Relaxed point defects in MgMoN2 (P63/mmc)

Each is one defect in a periodic cell, named by the atoms that it adds and removes. Nearby atoms may have rearranged, and its site needn't be the most stable one. Unless it was free, the lattice is the bulk crystal's, which may come from another functional.

Mg in place of one Mo atom (Mg25Mo23N48, atomic moments summing to 1.7 μB), loosely relaxed in r2SCAN:
96
Lattice="8.7278 5.039 0 0 10.078 0 0 0 10.5266" pbc="T T T"
Mg 0.004 0.021 0.043
Mg 1.438 2.505 0.042
Mg 2.899 5.03 0.001
Mg 7.294 7.546 0.046
Mg 4.378 7.552 0
Mg 5.833 10.069 0
Mg 7.276 12.61 0
N 0.009 3.433 1.335
N 7.212 5.833 1.335
N 1.456 5.905 1.342
N 4.341 5.869 1.342
N 0.003 8.425 1.349
N 2.931 8.384 1.341
N 5.838 8.387 1.348
N 1.524 10.876 1.33
N 4.388 10.907 1.341
N 7.273 10.944 1.34
N 5.797 13.423 1.344
N 2.888 3.343 1.35
Mg 0 1.681 2.629
Mo 1.42 4.242 2.627
Mo 4.335 4.185 2.629
Mo 7.22 4.206 2.628
Mo 2.907 6.721 2.63
Mo 5.795 6.681 2.632
Mo 1.506 9.24 2.63
Mo 4.389 9.224 2.629
Mo 7.294 9.279 2.632
Mo 2.935 11.71 2.629
Mo 5.818 11.756 2.63
Mo 8.726 11.789 2.629
N 2.888 3.344 3.908
N 0.006 3.433 3.924
N 7.212 5.835 3.924
N 1.456 5.907 3.918
N 4.343 5.87 3.916
N 0.002 8.425 3.909
N 2.932 8.384 3.918
N 5.839 8.386 3.912
N 1.526 10.875 3.928
N 4.389 10.906 3.918
N 7.273 10.942 3.918
N 5.797 13.422 3.916
Mg 0.004 0.021 5.215
Mg 1.438 2.505 5.216
Mg 7.294 7.546 5.214
Mg 4.354 2.513 5.259
Mg 0.002 5.046 5.263
Mg 2.899 5.03 5.257
Mg 5.813 5.034 5.263
Mg 1.456 7.57 5.26
Mg 4.378 7.552 5.26
Mg 2.92 10.072 5.262
Mg 5.833 10.07 5.26
Mg 7.276 12.611 5.259
N 0.002 1.679 6.601
N 1.458 4.196 6.604
N 4.364 4.198 6.599
N 0.002 6.72 6.6
N 2.914 6.716 6.6
N 5.822 6.718 6.604
N 1.457 9.236 6.604
N 4.37 9.235 6.601
N 7.275 9.235 6.604
N 2.911 11.757 6.604
N 5.822 11.756 6.6
N 7.278 14.276 6.605
Mo 0.003 3.357 7.893
Mo 2.909 3.357 7.892
Mo 1.458 5.878 7.892
Mo 4.367 5.878 7.894
Mo 7.276 5.878 7.893
Mo 0.002 8.401 7.892
Mo 2.912 8.396 7.893
Mo 5.824 8.395 7.893
Mo 1.456 10.917 7.893
Mo 4.367 10.917 7.893
Mo 7.275 10.917 7.894
Mo 5.821 13.436 7.892
N 0.002 1.678 9.184
N 2.91 1.68 9.181
N 1.458 4.197 9.181
N 4.363 4.196 9.186
N 0.002 6.722 9.185
N 2.911 6.717 9.186
N 5.822 6.719 9.182
N 1.456 9.238 9.181
N 4.368 9.236 9.186
N 7.275 9.235 9.182
N 5.82 11.758 9.186
N 7.277 14.276 9.182
Mg 4.353 2.513 10.525
Mg 0.001 5.047 10.522
Mg 5.813 5.035 10.523
Mg 1.456 7.572 10.525
Mg 2.92 10.072 10.523

Mg in place of one Mo atom (Mg25Mo23N48, atomic moments summing to 1.7 μB), loosely relaxed in HSE06:
96
Lattice="8.7278 5.039 0 0 10.078 0 0 0 10.5266" pbc="T T T"
Mg 0.003 0.021 0.038
Mg 1.437 2.507 0.038
Mg 7.294 7.547 0.039
N 0.004 3.452 1.346
N 7.195 5.829 1.347
N 1.538 10.87 1.343
N 2.882 3.344 1.368
N 1.456 5.907 1.36
N 4.34 5.868 1.361
N -0.001 8.429 1.367
N 2.933 8.384 1.358
N 5.846 8.383 1.367
N 4.389 10.905 1.357
N 7.272 10.944 1.359
N 5.795 13.421 1.361
Mg 0.001 1.68 2.63
Mo 4.333 4.183 2.629
Mo 7.215 4.2 2.629
Mo 1.424 4.25 2.629
Mo 2.908 6.72 2.63
Mo 5.79 6.67 2.63
Mo -0.001 6.753 2.629
Mo 1.515 9.238 2.629
Mo 4.392 9.223 2.629
Mo 7.301 9.289 2.63
Mo 2.938 11.704 2.629
Mo 5.818 11.754 2.63
N 2.882 3.344 3.891
N 0.004 3.452 3.913
N 7.195 5.83 3.912
N 1.457 5.907 3.9
N 4.342 5.867 3.898
N 0 8.428 3.892
N 2.934 8.383 3.901
N 5.846 8.382 3.892
N 1.539 10.87 3.915
N 4.39 10.904 3.902
N 7.273 10.943 3.899
N 5.796 13.42 3.898
Mg 0.003 0.021 5.22
Mg 1.438 2.507 5.221
Mg 7.294 7.546 5.22
Mg 4.353 2.512 5.266
Mg 2.9 5.03 5.265
Mg 5.81 5.031 5.273
Mg 0.003 5.05 5.274
Mg 1.456 7.571 5.267
Mg 4.379 7.552 5.267
Mg 2.923 10.07 5.272
Mg 5.832 10.069 5.267
Mg 7.276 12.61 5.266
N 0.002 1.679 6.614
N 1.459 4.197 6.618
N 4.363 4.196 6.613
N 0.003 6.722 6.614
N 2.913 6.717 6.613
N 5.822 6.719 6.617
N 1.457 9.237 6.619
N 4.371 9.235 6.614
N 7.275 9.235 6.618
N 2.912 11.757 6.618
N 5.822 11.756 6.613
N 7.277 14.275 6.618
Mo 0.002 3.359 7.893
Mo 2.909 3.357 7.893
Mo 1.458 5.879 7.892
Mo 4.365 5.878 7.893
Mo 7.273 5.877 7.893
Mo 0.002 8.4 7.893
Mo 2.912 8.394 7.893
Mo 5.821 8.396 7.893
Mo 1.456 10.917 7.893
Mo 4.368 10.918 7.893
Mo 7.273 10.918 7.893
Mo 5.819 13.436 7.892
N 0.002 1.678 9.172
N 2.911 1.68 9.167
N 1.459 4.198 9.167
N 4.362 4.196 9.172
N 0.002 6.722 9.172
N 2.912 6.717 9.173
N 5.822 6.719 9.168
N 1.456 9.237 9.167
N 4.369 9.236 9.172
N 7.274 9.236 9.167
N 5.821 11.758 9.173
N 7.276 14.275 9.168
Mg 4.352 2.512 10.519
Mg 2.9 5.03 10.52
Mg 5.81 5.032 10.513
Mg 0.002 5.05 10.512
Mg 1.456 7.572 10.519
Mg 4.378 7.552 10.52
Mg 2.923 10.071 10.513
Mg 5.832 10.069 10.519
Mg 7.276 12.61 10.519

Mg in place of one Mo atom (Mg25Mo23N48, charge -1, atomic moments summing to 0.9 μB), loosely relaxed in HSE06:
96
Lattice="8.7278 5.039 0 0 10.078 0 0 0 10.5266" pbc="T T T"
Mg 0.002 5.048 0
Mg 2.899 5.031 0.002
Mg 1.456 7.573 0.005
Mg 4.378 7.552 0.002
Mg 2.922 10.072 0.001
Mg 5.833 10.069 0.004
Mg 4.353 12.588 0.003
Mg 7.276 12.61 0
Mg 1.435 2.506 0.056
Mg 8.727 5.062 0.051
Mg 7.294 7.545 0.052
N 7.193 5.833 1.34
N 8.721 8.484 1.344
N 1.523 10.866 1.343
N 2.896 3.353 1.357
N 1.459 5.904 1.356
N 4.342 5.868 1.357
N 2.937 8.384 1.354
N 5.84 8.381 1.362
N 4.39 10.906 1.353
N 7.275 10.948 1.355
N 5.799 13.421 1.358
N 8.721 13.464 1.361
Mg 0.005 1.678 2.629
Mo 1.443 4.228 2.629
Mo 4.339 4.185 2.629
Mo 7.226 4.193 2.629
Mo 2.908 6.719 2.629
Mo 5.789 6.678 2.63
Mo 0.003 6.754 2.629
Mo 1.514 9.246 2.629
Mo 4.394 9.226 2.629
Mo 7.308 9.284 2.63
Mo 2.927 11.73 2.629
Mo 5.819 11.753 2.629
N 2.897 3.352 3.902
N 7.193 5.833 3.919
N 1.46 5.904 3.904
N 4.343 5.867 3.901
N 2.938 8.383 3.905
N 5.841 8.381 3.896
N 8.721 8.483 3.915
N 1.525 10.865 3.915
N 4.391 10.905 3.905
N 7.277 10.948 3.903
N 5.8 13.42 3.901
N 8.722 13.464 3.898
Mg 1.435 2.506 5.203
Mg 8.727 5.062 5.208
Mg 7.294 7.545 5.207
Mg 0.003 5.048 5.259
Mg 2.899 5.031 5.257
Mg 5.811 5.032 5.262
Mg 1.456 7.573 5.254
Mg 4.378 7.552 5.257
Mg 2.923 10.072 5.258
Mg 5.833 10.069 5.255
Mg 4.353 12.588 5.255
Mg 7.276 12.61 5.258
N 0.002 1.678 6.615
N 2.911 1.68 6.618
N 1.457 4.196 6.617
N 4.364 4.195 6.613
N 0.004 6.72 6.613
N 2.912 6.718 6.612
N 5.82 6.72 6.618
N 1.456 9.236 6.618
N 4.371 9.235 6.614
N 7.274 9.236 6.618
N 5.821 11.756 6.613
N 7.278 14.276 6.618
Mo 0 3.358 7.893
Mo 2.908 3.359 7.893
Mo 1.459 5.879 7.893
Mo 4.363 5.877 7.893
Mo 7.272 5.879 7.893
Mo 0 8.398 7.893
Mo 2.911 8.397 7.893
Mo 5.823 8.396 7.893
Mo 1.457 10.917 7.893
Mo 4.366 10.916 7.893
Mo 7.273 10.919 7.893
Mo 5.821 13.435 7.893
N 0.002 1.678 9.171
N 2.91 1.681 9.168
N 1.457 4.196 9.168
N 4.363 4.195 9.172
N 0.004 6.721 9.172
N 2.912 6.718 9.173
N 5.82 6.72 9.168
N 1.455 9.236 9.168
N 4.37 9.235 9.172
N 7.274 9.236 9.168
N 5.82 11.757 9.172
N 7.277 14.276 9.168
Mg 5.81 5.032 10.523

Mg in place of one Mo atom (Mg25Mo23N48, charge -2), loosely relaxed in HSE06:
96
Lattice="8.7278 5.039 0 0 10.078 0 0 0 10.5266" pbc="T T T"
Mg 0.002 5.05 0.012
Mg 2.898 5.029 0.012
Mg 5.81 5.032 0.012
Mg 4.378 7.55 0.013
Mg 1.458 7.575 0.014
Mg 2.92 10.073 0.016
Mg 5.834 10.071 0.013
Mg 4.351 12.588 0.013
Mg 7.277 12.613 0.012
Mg 0.002 0.025 0.07
Mg 1.433 2.507 0.07
Mg 7.296 7.546 0.071
N 7.199 5.837 1.345
N 4.338 5.863 1.349
N 8.726 8.483 1.344
N 1.526 10.876 1.344
N 7.275 10.949 1.349
N 2.896 3.351 1.352
N 1.46 5.906 1.353
N 0.001 8.414 1.353
N 2.934 8.381 1.352
N 5.833 8.39 1.356
N 4.391 10.906 1.352
N 5.797 13.418 1.353
Mg 0 1.68 2.631
Mo 1.436 4.229 2.629
Mo 4.34 4.183 2.63
Mo 7.235 4.199 2.629
Mo 0.003 6.747 2.629
Mo 2.912 6.718 2.629
Mo 5.794 6.684 2.629
Mo 1.491 9.236 2.63
Mo 4.39 9.224 2.628
Mo 7.291 9.277 2.63
Mo 2.927 11.728 2.628
Mo 5.822 11.753 2.63
N 2.896 3.35 3.907
N -0.001 3.443 3.915
N 7.2 5.836 3.915
N 1.461 5.905 3.906
N 4.339 5.862 3.91
N 0.002 8.414 3.906
N 2.936 8.381 3.907
N 5.833 8.39 3.902
N 1.527 10.876 3.913
N 4.391 10.905 3.906
N 7.276 10.948 3.91
N 5.798 13.418 3.906
Mg 0.001 0.023 5.191
Mg 1.434 2.505 5.189
Mg 0.002 5.048 5.247
Mg 2.898 5.028 5.246
Mg 5.81 5.031 5.247
Mg 4.378 7.55 5.246
Mg 7.295 7.545 5.188
Mg 1.458 7.573 5.245
Mg 2.92 10.071 5.243
Mg 5.834 10.071 5.246
Mg 4.351 12.588 5.245
Mg 7.277 12.611 5.247
N 0.001 1.679 6.614
N 1.459 4.196 6.618
N 4.364 4.195 6.615
N 0.004 6.722 6.615
N 2.912 6.716 6.615
N 5.823 6.719 6.616
N 1.457 9.238 6.618
N 4.369 9.236 6.615
N 7.275 9.234 6.617
N 2.91 11.756 6.618
N 5.822 11.757 6.615
N 7.278 14.276 6.617
Mo 1.453 0.841 7.893
Mo 0.003 3.359 7.892
Mo 2.908 3.354 7.893
Mo 5.819 3.36 7.893
Mo 1.455 5.878 7.893
Mo 4.368 5.879 7.893
Mo 7.275 5.877 7.892
Mo 0.003 8.404 7.893
Mo 2.911 8.397 7.893
Mo 5.823 8.395 7.893
Mo 4.366 10.918 7.893
Mo 7.276 10.915 7.893
N 0.002 1.679 9.171
N 1.458 4.196 9.168
N 4.363 4.196 9.171
N 0.004 6.722 9.17
N 2.912 6.716 9.17
N 5.823 6.719 9.168
N 1.456 9.238 9.168
N 4.369 9.236 9.171
N 7.275 9.234 9.167
N 2.91 11.757 9.168
N 5.822 11.757 9.17
N 7.277 14.276 9.168
